Relaxed structures from a DFT study of an N vacancy near the interface of Si3N4 on the polar faces of GaN

They can include metastable forms and reference structures, such as a clean host or a free molecule. Learned potentials proposed many of the starting structures, and made any amorphous part.

A reaction's end (Ga75H22N145Si50, charge +2), relaxed in r2SCAN:
292
Lattice="11.4786 0 0 -0.4415 11.4701 0 -0.2932 -0.2245 23.9293" pbc="T T T"
N 10.188 1.198 0.291
N 0.029 6.612 0.549
N 9.188 4.4 0.628
Ga 8.745 2.491 0.698
N 3.848 2.705 0.841
N 0.752 3.551 0.818
N 6.132 4.966 0.764
N 2.159 8.846 0.826
N 10.541 9.606 0.759
N 4.297 11.09 0.779
N 1.671 0.425 0.851
N 3.052 5.766 0.864
N 8.3 7.316 0.933
N 5.258 8.068 0.888
N 7.04 1.967 0.994
N 7.381 10.379 0.952
Ga 9.213 10.945 1.099
Ga 0.388 1.676 1.332
Ga 10.129 7.81 1.326
Ga 5.677 3.193 1.44
Ga 10.95 4.856 1.409
Ga 4.746 6.252 1.41
Ga 1.778 7.016 1.364
Ga 0.836 10.17 1.364
Ga 6.499 0.231 1.458
Ga 3.361 0.899 1.452
Ga 2.578 4.075 1.456
Ga 7.844 5.515 1.469
Ga 6.997 8.586 1.544
Ga 3.909 9.328 1.479
H 8.616 0.373 2.771
N 8.957 11.27 3.117
N 0.301 1.76 3.317
N 10.923 4.797 3.331
N 10.076 7.826 3.299
N 0.785 10.123 3.347
N 6.493 0.19 3.419
N 3.427 0.943 3.406
N 5.633 3.25 3.392
N 2.557 3.999 3.398
N 7.881 5.47 3.387
N 4.809 6.303 3.38
N 1.667 7.076 3.351
N 3.896 9.356 3.402
N 6.999 8.58 3.452
Ga 1.629 0.461 3.998
Ga 0.797 3.516 4.002
Ga 9.182 4.133 4.024
Ga 6.088 5.022 4.045
Ga 3.015 5.798 3.99
Ga -0.067 6.545 4.024
Ga 8.332 7.278 4.032
Ga 2.126 8.839 4.026
Ga 10.029 1.454 4.055
Ga 6.903 1.976 4.062
Ga 3.859 2.724 4.051
Ga 5.209 8.064 4.063
Ga 10.671 9.458 4.068
Ga 7.362 10.369 4.066
Ga 4.282 11.149 4.075
N 0.792 3.506 5.95
N 3.004 5.8 5.946
N 10.5 9.64 5.939
N 1.658 0.455 5.958
N 10.071 1.228 5.98
N 6.978 1.975 5.982
N 3.879 2.736 5.987
N 9.195 4.262 5.968
N 6.095 5.024 5.973
N -0.089 6.574 5.959
N 8.322 7.327 5.958
N 5.209 8.09 5.987
N 2.105 8.872 5.964
N 7.433 10.399 5.974
N 4.316 11.152 6.005
Ga 6.525 0.188 6.643
Ga 3.421 0.961 6.644
Ga 8.74 2.493 6.645
Ga 5.637 3.25 6.634
Ga 2.556 4.022 6.62
Ga 10.964 4.778 6.615
Ga 7.862 5.539 6.591
Ga 4.763 6.294 6.618
Ga 1.694 7.077 6.605
Ga 10.074 7.848 6.632
Ga 6.983 8.6 6.605
Ga 3.875 9.36 6.629
Ga 9.189 10.917 6.626
Ga 0.368 1.735 6.654
Ga 0.805 10.156 6.65
N 7.865 5.559 8.514
N 1.704 7.083 8.535
N 6.984 8.619 8.53
N 6.531 0.185 8.579
N 3.429 0.96 8.585
N 0.375 1.725 8.608
N 8.742 2.49 8.571
N 5.649 3.232 8.563
N 2.562 4.013 8.566
N 10.98 4.784 8.553
N 4.775 6.284 8.552
N 10.096 7.899 8.558
N 3.878 9.35 8.555
N 0.802 10.143 8.597
N 9.202 10.904 8.569
Ga 8.32 7.346 9.145
Ga 10.075 1.22 9.221
Ga 6.974 1.973 9.219
Ga 3.879 2.744 9.242
Ga 9.194 4.3 9.154
Ga 6.114 5.014 9.182
Ga 3.001 5.795 9.214
Ga -0.063 6.594 9.156
Ga 5.219 8.076 9.159
Ga 2.122 8.85 9.238
Ga 7.433 10.389 9.21
Ga 4.298 11.132 9.201
Ga 1.693 0.439 9.307
Ga 0.822 3.511 9.267
Ga 10.532 9.676 9.305
N 8.34 7.372 11.048
N 10.056 1.237 11.149
N 9.192 4.339 11.066
N 6.134 4.98 11.121
N 3 5.797 11.15
N -0.064 6.63 11.066
N 5.241 8.044 11.084
N 4.268 11.089 11.126
N 6.984 1.956 11.171
N 3.887 2.75 11.184
N 2.141 8.826 11.182
N 7.425 10.391 11.164
N 1.707 0.423 11.274
N 0.822 3.523 11.252
N 10.547 9.739 11.32
Ga 6.468 0.15 11.728
Ga 8.767 2.562 11.712
Ga 10.955 4.864 11.67
Ga 7.863 5.619 11.735
Ga 4.79 6.249 11.717
Ga 10.089 7.893 11.743
Ga 6.994 8.585 11.715
Ga 5.659 3.212 11.793
Ga 1.672 7.045 11.827
Ga 3.926 9.277 11.767
Ga 3.478 0.958 11.887
Ga 0.343 1.707 11.871
Ga 2.6 4.049 11.939
Ga 9.121 10.996 11.891
Ga 0.926 10.096 12.019
H 0.2 1.516 13.405
H 3.734 1.107 13.457
N 6.108 -0.005 13.557
N 8.947 2.951 13.557
N 10.796 5.197 13.596
N 8.084 5.775 13.644
N 5.02 6.101 13.605
N 10.005 7.818 13.635
N 6.992 8.283 13.6
N 1.41 7.118 13.745
N 4.069 8.676 13.748
N 2.962 4.274 13.804
N 9.036 -0.015 13.932
N 5.589 3.129 13.872
N 1.585 9.806 13.947
H -0.009 4.534 14.013
H 6.563 3.381 14.085
Si 9.152 4.571 14.093
H 4.27 9.614 14.13
Si 8.409 7.418 14.154
Si 5.505 7.607 14.2
Si -0.21 6.833 14.27
Si 4.569 4.647 14.36
H 0.46 2.667 14.452
Si 2.395 8.326 14.483
H 9.337 10.96 14.481
Si 5.622 1.329 14.588
Si 6.972 11.164 14.619
Si 8.847 1.71 14.713
N 0.566 3.399 15.16
Si 0.921 10.601 15.235
N 7.273 1.364 15.288
Si 2.189 3.904 15.273
N 1.549 0.808 15.486
N 10.694 10.646 15.65
N 9.21 4.323 15.76
N 4.674 0.46 15.908
N 10.112 1.835 15.904
N 3.389 2.742 15.855
N 5.706 7.641 15.91
N 8.481 7.855 15.859
N 6.603 10.166 15.929
N -0.373 6.785 16.018
N 4.731 4.837 16.089
Si -0.076 0.809 16.248
Si 10.625 3.459 16.175
N 2.818 8.036 16.173
Si 3.041 1.177 16.274
H 9.051 5.116 16.368
N 1.971 5.251 16.405
Si 7.051 8.581 16.44
Si 9.821 7.584 16.893
Si 4.39 7.926 16.902
N 1.31 10.034 16.881
Si 5.284 10.859 16.913
Si 4.564 3.346 16.98
H 6.448 2.063 17.065
Si 3.468 5.395 17.2
Si 0.518 5.752 17.152
Si -0.344 10.198 17.269
N 4.263 9.575 17.533
N 11.086 4.212 17.616
Si 2.526 9.17 17.592
N 5.725 2.369 17.724
N 2.612 1.351 17.923
H 6.812 6.061 17.866
N 10.331 8.917 17.925
N -0.116 0.321 17.97
N 9.41 6.442 18.094
N 4.081 6.697 18.106
N 6.871 0.117 18.166
N 3.529 4.008 18.204
N 7.102 8.761 18.154
H 2.058 0.614 18.33
H 8.778 2.146 18.561
N 0.623 6.744 18.595
Si 7.942 6.008 18.807
Si 2.697 2.735 18.921
Si 7.393 10.358 18.864
Si 10.072 3.894 19.043
Si 5.935 1.27 19.136
N 9.641 2.208 19.099
N 8.366 4.436 19.342
N 2.126 8.853 19.333
Si 10.38 0.689 19.353
Si 10.581 6.517 19.371
N 9.003 10.676 19.467
Si 10.137 9.307 19.62
Si 6.516 8.131 19.715
Si 4.29 6.279 19.821
Si 1.625 7.274 19.936
N 5.003 -0.067 19.957
N 1.326 3.041 19.953
N 3.827 2.3 20.122
N 10.936 4.98 20.082
N 5.447 4.898 20.181
N 2.582 5.865 20.28
N 7.517 6.879 20.268
N 9.925 7.788 20.313
N 4.912 7.925 20.277
N 6.658 9.761 20.313
N 6.423 2.458 20.384
Si 7.118 4.04 20.418
N 2.169 0.32 20.503
Si 1.145 4.664 20.596
N -0.009 9.896 20.591
Si 1.734 10.065 20.573
Si 3.799 0.74 20.789
Si 4.909 3.362 20.757
Si 4.795 9.731 20.794
Si 1.165 1.61 21.018
N 11.023 0.959 21.062
H -0.367 10.711 21.098
Si 8.716 7.424 21.462
H 0.179 8.242 21.523
N 0.723 7.379 21.573
N 3.152 9.873 21.678
H 7.583 0.965 21.773
Si 7.272 10.123 21.902
N 8.362 0.344 22.029
N 7.371 4.299 22.169
Si 9.831 1.276 22.34
N 0.785 4.832 22.317
N 8.249 8.803 22.334
N 4.531 3.631 22.42
N 9.561 6.066 22.359
N 5.547 10.151 22.407
N 4.096 0.939 22.475
N 1.684 2.294 22.529
N 10.111 3.049 22.476
H 5.507 6.133 22.58
Si -0.142 6.247 22.636
Si 8.986 4.448 22.768
Si 5.79 4.728 22.932
Si 4.055 10.821 22.944
Si 3.437 2.402 23.04
Si 0.395 3.353 23.02
H 1.923 8.613 23.732
H 10.203 9.328 23.664
H 7.951 7.214 23.847
H 4.998 7.893 23.796
H 6.772 10.02 23.923

A reaction's end (Ga75H22N145Si50, charge +2), relaxed in r2SCAN:
292
Lattice="11.4786 0 0 -0.4415 11.4701 0 -0.2932 -0.2245 23.9293" pbc="T T T"
H 7.185 10.365 0.009
N 10.178 1.213 0.357
N 9.17 4.438 0.637
N 0.013 6.625 0.554
Ga 8.749 2.517 0.727
N 6.104 5.008 0.73
N 1.688 0.439 0.847
N 3.849 2.728 0.837
N 0.746 3.567 0.828
N 2.152 8.862 0.826
N 10.53 9.651 0.78
N 4.312 11.113 0.785
N 3.035 5.79 0.857
N 8.29 7.41 0.875
N 5.246 8.101 0.879
N 7.035 2.014 0.992
N 7.404 10.441 0.994
Ga 0.403 1.683 1.331
Ga 7.811 5.62 1.342
Ga 10.123 7.852 1.332
Ga 9.22 10.983 1.289
Ga 3.375 0.915 1.449
Ga 5.674 3.235 1.42
Ga 2.576 4.097 1.445
Ga 10.936 4.871 1.416
Ga 4.724 6.291 1.395
Ga 1.759 7.036 1.369
Ga 0.834 10.188 1.378
Ga 6.519 0.277 1.471
Ga 6.975 8.649 1.533
Ga 3.897 9.355 1.483
N 0.345 1.738 3.325
N 10.899 4.768 3.349
N 7.73 5.725 3.274
N 10.077 7.851 3.299
N 9.192 10.971 3.284
N 6.511 0.227 3.419
N 3.467 0.96 3.404
N 5.643 3.293 3.38
N 2.572 4.012 3.391
N 4.785 6.339 3.37
N 1.638 7.072 3.352
N 6.956 8.68 3.439
N 3.876 9.37 3.403
N 0.797 10.124 3.353
H 8.583 5.269 3.579
Ga 1.687 0.434 3.996
Ga 3.868 2.739 4.048
Ga 0.844 3.5 4.007
Ga 6.044 5.063 4.043
Ga 2.999 5.823 3.987
Ga -0.11 6.572 4.03
Ga 8.312 7.463 4.02
Ga 2.089 8.847 4.025
Ga 10.528 9.642 3.98
Ga 7.432 10.459 4.03
Ga 10.15 1.161 4.07
Ga 6.844 1.982 4.071
Ga 9.472 3.638 4.12
Ga 5.199 8.103 4.058
Ga 4.303 11.145 4.074
N 9.218 4.216 5.94
N 3.013 5.799 5.944
N 8.33 7.339 5.939
N 10.516 9.637 5.929
N 1.68 0.449 5.96
N 10.092 1.198 6.003
N 6.989 1.976 5.977
N 3.895 2.739 5.984
N 0.806 3.496 5.952
N 6.11 5.03 5.959
N -0.086 6.564 5.963
N 5.214 8.094 5.984
N 2.113 8.866 5.965
N 7.444 10.409 5.968
N 4.329 11.152 6.004
Ga 7.886 5.539 6.549
Ga 6.538 0.176 6.643
Ga 3.437 0.959 6.645
Ga 5.649 3.256 6.634
Ga 2.572 4.024 6.622
Ga 10.985 4.779 6.618
Ga 4.772 6.304 6.613
Ga 1.699 7.077 6.602
Ga 10.093 7.867 6.612
Ga 6.986 8.615 6.596
Ga 3.875 9.36 6.626
Ga 0.799 10.141 6.636
Ga 0.393 1.722 6.664
Ga 8.746 2.453 6.669
Ga 9.205 10.876 6.651
N 7.884 5.551 8.48
N 4.786 6.281 8.546
N 1.711 7.078 8.533
N 10.104 7.895 8.548
N 6.992 8.618 8.524
N 6.539 0.182 8.58
N 3.44 0.96 8.586
N 0.386 1.719 8.614
N 8.751 2.478 8.58
N 5.662 3.231 8.56
N 2.572 4.011 8.566
N 10.989 4.777 8.55
N 3.885 9.348 8.553
N 0.81 10.14 8.595
N 9.209 10.895 8.589
Ga 9.202 4.295 9.149
Ga 8.331 7.342 9.129
Ga 10.089 1.209 9.231
Ga 6.979 1.967 9.225
Ga 3.889 2.743 9.242
Ga 6.13 5.015 9.171
Ga 3.01 5.794 9.212
Ga -0.057 6.592 9.151
Ga 5.227 8.076 9.155
Ga 2.128 8.848 9.235
Ga 7.438 10.384 9.217
Ga 4.306 11.129 9.201
Ga 1.704 0.43 9.308
Ga 0.833 3.506 9.27
Ga 10.544 9.666 9.308
N 8.344 7.367 11.036
N 9.197 4.335 11.06
N 6.144 4.978 11.111
N 3.007 5.794 11.148
N -0.059 6.626 11.062
N 5.246 8.041 11.08
N 4.274 11.085 11.126
N 10.064 1.233 11.156
N 6.99 1.953 11.174
N 3.895 2.748 11.184
N 2.146 8.823 11.181
N 7.429 10.387 11.17
N 1.715 0.419 11.275
N 0.828 3.519 11.252
N 10.554 9.733 11.323
Ga 6.473 0.146 11.732
Ga 8.774 2.558 11.712
Ga 10.96 4.861 11.668
Ga 7.87 5.617 11.731
Ga 4.798 6.246 11.713
Ga 10.092 7.888 11.74
Ga 6.999 8.578 11.712
Ga 5.666 3.212 11.793
Ga 1.677 7.042 11.824
Ga 3.931 9.273 11.765
Ga 3.485 0.955 11.887
Ga 0.352 1.703 11.873
Ga 2.606 4.047 11.939
Ga 9.127 10.99 11.895
Ga 0.932 10.092 12.021
H 0.211 1.513 13.408
H 3.738 1.108 13.458
N 6.109 -0.007 13.559
N 8.95 2.948 13.557
N 10.799 5.194 13.593
N 8.087 5.771 13.64
N 5.024 6.096 13.602
N 10.005 7.814 13.633
N 6.993 8.278 13.597
N 1.411 7.116 13.743
N 4.07 8.673 13.746
N 2.964 4.272 13.804
N 9.037 -0.017 13.934
N 5.591 3.128 13.872
N 1.585 9.804 13.95
H -0.007 4.531 14.011
H 6.565 3.38 14.088
Si 9.155 4.568 14.091
H 4.272 9.61 14.129
Si 8.409 7.415 14.153
Si 5.506 7.603 14.198
Si -0.208 6.831 14.268
Si 4.57 4.645 14.36
H 0.46 2.663 14.452
Si 2.395 8.325 14.482
H 9.338 10.958 14.486
Si 5.621 1.327 14.589
Si 6.972 11.164 14.622
Si 8.848 1.708 14.714
N 0.566 3.397 15.158
Si 0.919 10.597 15.238
N 7.273 1.364 15.289
Si 2.189 3.902 15.272
N 1.546 0.805 15.489
N 10.692 10.644 15.655
N 9.211 4.322 15.758
N 4.672 0.458 15.909
N 10.112 1.833 15.906
N 3.387 2.739 15.854
N 5.705 7.64 15.908
N 8.481 7.853 15.858
N 6.602 10.165 15.93
N -0.373 6.784 16.017
N 4.729 4.834 16.089
Si 10.626 3.457 16.175
N 2.817 8.035 16.172
Si -0.078 0.806 16.254
Si 3.038 1.174 16.274
H 9.053 5.114 16.366
N 1.969 5.25 16.402
Si 7.05 8.579 16.44
Si 9.82 7.582 16.892
Si 4.388 7.924 16.901
N 1.308 10.031 16.884
Si 5.282 10.857 16.914
Si 4.56 3.343 16.981
H 6.447 2.064 17.068
Si 3.465 5.393 17.2
Si 0.517 5.75 17.152
Si -0.346 10.196 17.274
N 4.262 9.573 17.534
N 11.087 4.209 17.616
Si 2.525 9.168 17.595
N 5.721 2.367 17.725
N 2.604 1.349 17.923
H 6.813 6.055 17.852
N 10.327 8.915 17.926
N -0.12 0.318 17.978
N 9.409 6.438 18.09
N 4.078 6.696 18.105
N 6.867 0.115 18.168
N 3.522 4.005 18.204
N 7.099 8.76 18.154
H 2.048 0.612 18.328
H 8.776 2.14 18.574
N 0.621 6.742 18.595
Si 7.939 6.002 18.797
Si 2.69 2.731 18.921
Si 7.389 10.356 18.868
Si 10.07 3.89 19.042
Si 5.928 1.267 19.138
N 9.643 2.205 19.106
N 8.363 4.431 19.335
N 2.123 8.852 19.337
Si 10.377 0.685 19.366
Si 10.579 6.513 19.369
N 8.999 10.673 19.474
Si 10.133 9.304 19.622
Si 6.512 8.128 19.714
Si 4.285 6.279 19.82
Si 1.621 7.273 19.939
N 4.999 -0.071 19.959
N 1.324 3.037 19.961
N 3.829 2.292 20.112
N 10.933 4.976 20.081
N 5.444 4.895 20.175
N 2.578 5.864 20.283
N 7.512 6.872 20.258
N 9.92 7.783 20.31
N 4.907 7.923 20.278
N 6.655 9.758 20.315
N 6.42 2.457 20.385
Si 7.115 4.039 20.414
N 2.163 0.32 20.51
Si 1.14 4.662 20.6
N -0.013 9.894 20.592
Si 1.73 10.065 20.579
Si 4.904 3.359 20.747
Si 3.795 0.736 20.792
Si 4.793 9.731 20.799
Si 1.158 1.608 21.029
N 11.015 0.957 21.084
H -0.374 10.704 21.106
Si 8.71 7.41 21.454
H 0.175 8.242 21.526
N 0.718 7.379 21.575
N 3.151 9.879 21.684
H 7.583 0.951 21.813
Si 7.267 10.109 21.907
N 8.364 0.328 22.055
N 7.36 4.311 22.164
N 0.774 4.833 22.32
N 8.236 8.783 22.329
Si 9.826 1.263 22.374
N 4.514 3.641 22.404
N 9.558 6.06 22.351
N 5.545 10.149 22.411
N 4.096 0.947 22.476
N 1.676 2.299 22.537
N 10.096 3.042 22.502
H 5.486 6.155 22.541
Si -0.15 6.25 22.64
Si 8.976 4.451 22.767
Si 5.764 4.752 22.898
Si 3.432 2.41 23.036
Si 0.386 3.356 23.029
Si 4.061 10.83 22.951
H 1.915 8.626 23.733
H 10.161 9.407 23.687
H 7.961 7.414 23.801
H 4.985 7.934 23.787

A reaction's end (Ga75H22N145Si50, charge +2), relaxed in r2SCAN:
292
Lattice="11.4786 0 0 -0.4415 11.4701 0 -0.2932 -0.2245 23.9293" pbc="T T T"
H 7.206 10.286 0.016
N 10.164 1.207 0.411
N 0.032 6.628 0.548
N 9.188 4.41 0.679
N 1.685 0.426 0.834
N 6.993 1.971 0.817
N 3.837 2.712 0.84
N 0.755 3.562 0.831
N 6.132 4.98 0.758
N 2.162 8.856 0.82
N 10.534 9.632 0.776
N 4.301 11.093 0.783
N 3.055 5.774 0.856
N 8.302 7.348 0.922
N 5.261 8.081 0.883
N 7.408 10.403 1
Ga 8.854 2.518 1.131
Ga 0.414 1.675 1.342
Ga 10.135 7.837 1.343
Ga 9.229 10.955 1.307
Ga 5.623 3.237 1.434
Ga 10.967 4.891 1.413
Ga 4.742 6.273 1.409
Ga 1.782 7.03 1.362
Ga 0.837 10.175 1.378
Ga 6.493 0.194 1.477
Ga 3.363 0.898 1.455
Ga 2.57 4.091 1.461
Ga 7.842 5.562 1.456
Ga 3.904 9.328 1.487
Ga 6.995 8.601 1.551
N 0.326 1.748 3.32
N 10.951 4.819 3.333
N 1.684 7.083 3.345
N 10.096 7.848 3.304
N 9.199 10.957 3.284
N 6.531 0.212 3.395
N 3.461 0.947 3.401
N 5.667 3.248 3.36
N 2.566 3.999 3.4
N 7.872 5.523 3.373
N 4.812 6.31 3.376
N 3.905 9.362 3.404
N 0.805 10.122 3.351
N 6.997 8.608 3.453
Ga 1.667 0.44 3.995
Ga 10.094 1.224 4.004
Ga 3.871 2.727 4.044
Ga 0.8 3.509 4.006
Ga 9.212 4.277 3.998
Ga 6.095 5.039 4.036
Ga 3.017 5.807 3.991
Ga -0.059 6.607 4.023
Ga 8.351 7.335 4.024
Ga 2.111 8.856 4.025
Ga 10.529 9.643 3.982
Ga 7.453 10.413 4.021
Ga 6.918 1.97 4.058
Ga 5.221 8.078 4.063
Ga 4.311 11.144 4.07
N 10.075 1.226 5.941
N 0.803 3.506 5.947
N 9.205 4.257 5.923
N 3.015 5.802 5.944
N 10.517 9.647 5.929
N 1.676 0.456 5.955
N 6.996 1.982 5.961
N 3.897 2.74 5.976
N 6.106 5.026 5.96
N -0.076 6.578 5.958
N 8.336 7.336 5.952
N 5.219 8.092 5.987
N 2.12 8.873 5.964
N 7.443 10.41 5.955
N 4.336 11.157 5.996
Ga 6.546 0.183 6.633
Ga 3.435 0.961 6.637
Ga 0.378 1.733 6.636
Ga 8.76 2.489 6.617
Ga 5.651 3.255 6.627
Ga 2.569 4.025 6.614
Ga 10.982 4.786 6.601
Ga 7.872 5.551 6.576
Ga 4.773 6.3 6.613
Ga 1.705 7.083 6.603
Ga 10.096 7.875 6.612
Ga 6.995 8.615 6.589
Ga 3.884 9.363 6.624
Ga 0.8 10.147 6.632
Ga 9.205 10.901 6.622
N 8.753 2.493 8.545
N 10.986 4.786 8.539
N 7.876 5.56 8.499
N 4.785 6.285 8.548
N 1.713 7.084 8.534
N 10.104 7.902 8.549
N 6.993 8.624 8.521
N 6.541 0.19 8.57
N 3.439 0.964 8.578
N 0.381 1.725 8.593
N 5.661 3.234 8.555
N 2.572 4.015 8.56
N 3.887 9.354 8.551
N 0.811 10.145 8.59
N 9.209 10.909 8.567
Ga 9.202 4.3 9.145
Ga -0.058 6.599 9.148
Ga 8.332 7.351 9.132
Ga 10.083 1.223 9.213
Ga 6.987 1.975 9.209
Ga 3.888 2.746 9.236
Ga 6.124 5.017 9.175
Ga 3.009 5.797 9.211
Ga 5.229 8.08 9.153
Ga 2.129 8.855 9.233
Ga 7.441 10.392 9.205
Ga 4.308 11.136 9.195
Ga 1.7 0.438 9.295
Ga 0.828 3.511 9.255
Ga 10.542 9.677 9.297
N 8.344 7.373 11.039
N 10.061 1.24 11.142
N 9.197 4.338 11.058
N 6.141 4.981 11.115
N 3.005 5.798 11.149
N -0.06 6.631 11.061
N 5.245 8.045 11.081
N 4.274 11.091 11.121
N 6.992 1.958 11.163
N 3.894 2.752 11.18
N 0.826 3.524 11.242
N 2.145 8.829 11.181
N 7.429 10.392 11.162
N 1.712 0.424 11.265
N 10.551 9.74 11.318
Ga 6.474 0.152 11.726
Ga 8.773 2.563 11.71
Ga 10.96 4.865 11.665
Ga 7.869 5.621 11.729
Ga 4.795 6.25 11.714
Ga 10.092 7.894 11.74
Ga 6.998 8.584 11.712
Ga 5.665 3.214 11.788
Ga 1.675 7.047 11.824
Ga 3.931 9.278 11.763
Ga 3.483 0.959 11.879
Ga 0.35 1.708 11.863
Ga 2.603 4.05 11.936
Ga 9.126 10.997 11.884
Ga 0.929 10.099 12.016
H 0.21 1.518 13.399
H 3.734 1.107 13.452
N 6.109 -0.005 13.556
N 8.95 2.948 13.557
N 10.798 5.196 13.593
N 8.085 5.773 13.64
N 5.019 6.099 13.605
N 10.004 7.817 13.635
N 6.99 8.281 13.599
N 1.409 7.119 13.745
N 4.066 8.677 13.748
N 2.959 4.271 13.805
N 9.035 -0.014 13.934
N 5.587 3.128 13.872
H -0.009 4.533 14.01
N 1.576 9.809 13.956
H 6.56 3.381 14.088
Si 9.153 4.57 14.09
H 4.269 9.615 14.13
Si 8.407 7.417 14.154
Si 5.503 7.606 14.2
Si -0.211 6.833 14.27
Si 4.565 4.646 14.361
H 0.455 2.662 14.457
Si 2.391 8.329 14.484
H 9.334 10.959 14.483
Si 5.619 1.328 14.588
Si 6.97 11.164 14.621
Si 8.845 1.709 14.716
N 0.56 3.397 15.161
Si 0.909 10.597 15.247
N 7.27 1.364 15.29
Si 2.184 3.901 15.274
N 1.537 0.804 15.503
N 10.683 10.643 15.67
N 9.208 4.324 15.757
N 4.669 0.458 15.911
N 10.105 1.833 15.915
N 3.381 2.737 15.859
N 5.702 7.64 15.912
N 8.478 7.852 15.862
N 6.6 10.165 15.932
N -0.378 6.783 16.022
N 4.724 4.832 16.092
Si 10.621 3.458 16.178
N 2.813 8.035 16.176
Si -0.087 0.805 16.269
Si 3.034 1.173 16.281
H 9.046 5.116 16.365
N 1.964 5.248 16.408
Si 7.047 8.578 16.444
Si 9.815 7.58 16.899
Si 4.385 7.923 16.904
N 1.301 10.028 16.893
Si 5.279 10.855 16.914
Si 4.555 3.341 16.984
H 6.441 2.062 17.073
Si 3.461 5.391 17.204
Si 0.511 5.749 17.157
Si -0.352 10.194 17.288
N 4.259 9.572 17.538
N 11.08 4.207 17.622
Si 2.521 9.166 17.598
N 5.717 2.366 17.732
N 2.61 1.345 17.934
H 6.808 6.051 17.865
N 10.319 8.912 17.94
N -0.127 0.315 17.995
N 9.404 6.437 18.1
N 4.077 6.693 18.109
N 6.865 0.112 18.172
N 3.52 4.003 18.211
N 7.097 8.758 18.161
H 2.048 0.609 18.335
H 8.79 2.132 18.564
N 0.616 6.74 18.601
Si 7.936 5.998 18.808
Si 2.687 2.73 18.931
Si 7.386 10.354 18.873
Si 5.927 1.263 19.139
N 9.639 2.201 19.125
Si 10.069 3.886 19.052
N 8.362 4.428 19.346
N 2.119 8.85 19.341
Si 10.375 0.682 19.391
Si 10.574 6.511 19.379
N 8.992 10.671 19.491
Si 10.124 9.298 19.636
Si 6.512 8.126 19.722
Si 4.284 6.274 19.824
Si 1.618 7.269 19.942
N 4.994 -0.071 19.963
N 1.316 3.032 19.966
N 3.821 2.298 20.132
N 10.931 4.974 20.089
N 5.446 4.89 20.19
N 2.578 5.86 20.285
N 7.507 6.867 20.271
N 9.912 7.777 20.328
N 4.906 7.92 20.283
N 6.651 9.759 20.323
N 6.422 2.446 20.396
Si 7.121 4.031 20.43
N 2.159 0.318 20.522
Si 1.137 4.658 20.605
N -0.02 9.893 20.601
Si 1.722 10.062 20.581
Si 3.791 0.737 20.797
Si 4.908 3.356 20.763
Si 4.788 9.726 20.799
Si 1.148 1.604 21.039
N 11.004 0.955 21.115
H -0.381 10.7 21.12
Si 8.703 7.4 21.475
H 0.173 8.237 21.529
H 7.642 0.94 21.647
N 0.716 7.373 21.575
N 3.142 9.87 21.685
Si 7.26 10.105 21.919
N 8.349 0.336 22.09
N 7.367 4.28 22.187
N 0.782 4.83 22.324
N 8.223 8.776 22.345
Si 9.811 1.273 22.43
N 4.536 3.624 22.43
N 9.55 6.039 22.373
N 5.535 10.142 22.416
N 4.105 0.941 22.485
N 1.682 2.297 22.541
N 10.116 3.039 22.521
H 5.506 6.143 22.57
Si -0.151 6.242 22.642
Si 8.979 4.415 22.809
Si 5.787 4.74 22.925
Si 4.045 10.81 22.948
Si 3.423 2.403 23.039
Si 0.39 3.355 23.034
H 6.628 1.69 23.724
H 1.925 8.623 23.726
H 10.162 9.387 23.684
H 7.956 7.276 23.839
H 5.002 7.913 23.792
